Relaxed crystal structures

NdMgGa2 (I41/amd), relaxed in r2SCAN:
{"group": "I4_1/amd", "origin": 2, "cell": {"a": 4.29, "c": 38.711}, "sites": [["Nd", "8e", 0, 0.25, 0.2985], ["Mg", "8e", 0, 0.25, 0.1248], ["Ga", "8e", 0, 0.25, 0.7657], ["Ga", "8e", 0, 0.25, 0.829]]}

MgNi2Ge (Pnma), relaxed in r2SCAN:
{"group": "Pnma", "cell": {"a": 6.716, "b": 6.541, "c": 5.051}, "sites": [["Mg", "4c", 0.0231, 0.25, 0.1372], ["Ni", "8d", 0.1746, 0.0564, 0.5915], ["Ge", "4c", 0.3778, 0.25, 0.8671]]}

MgHfAs2 (R-3m), relaxed in PBEsol:
{"group": "R-3m", "cell": {"a": 3.805, "c": 19.192}, "sites": [["Hf", "3a", 0, 0, 0], ["Mg", "3b", 0, 0, 0.5], ["As", "6c", 0, 0, 0.2517]]}

MgHfAs2 (Fd-3m), relaxed in r2SCAN:
{"group": "Fd-3m", "origin": 2, "cell": {"a": 10.932}, "sites": [["Hf", "16d", 0.5, 0.5, 0.5], ["Mg", "16c", 0, 0, 0], ["As", "32e", 0.2517, 0.2517, 0.2517]]}

MgZrAs2 (P-3m1), relaxed in r2SCAN:
{"group": "P-3m1", "cell": {"a": 3.835, "c": 6.556}, "sites": [["Zr", "1a", 0, 0, 0], ["Mg", "1b", 0, 0, 0.5], ["As", "2d", "1/3", "2/3", 0.248]]}

MgTaAs2 (P63/mmc), relaxed in r2SCAN:
{"group": "P6_3/mmc", "cell": {"a": 3.632, "c": 13.244}, "sites": [["Mg", "2a", 0, 0, 0], ["Ta", "2b", 0, 0, 0.25], ["As", "4f", "1/3", "2/3", 0.1299]]}

MgZrAs2 (P63mc), relaxed in r2SCAN:
{"group": "P6_3mc", "cell": {"a": 3.857, "c": 12.935}, "sites": [["As", "2a", 0, 0, 0], ["Zr", "2b", "1/3", "2/3", 0.1233], ["Mg", "2b", "1/3", "2/3", 0.379], ["As", "2b", "1/3", "2/3", 0.7476]]}

MgZrAs2 (P63mc), relaxed in r2SCAN:
{"group": "P6_3mc", "cell": {"a": 3.847, "c": 26.049}, "sites": [["As", "2a", 0, 0, 0], ["Zr", "2b", "1/3", "2/3", 0.0612], ["As", "2b", "1/3", "2/3", 0.6234], ["Mg", "2b", "1/3", "2/3", 0.1873], ["As", "2a", 0, 0, 0.2503], ["Zr", "2b", "1/3", "2/3", 0.3127], ["As", "2b", "1/3", "2/3", 0.8746], ["Mg", "2b", "1/3", "2/3", 0.4393]]}
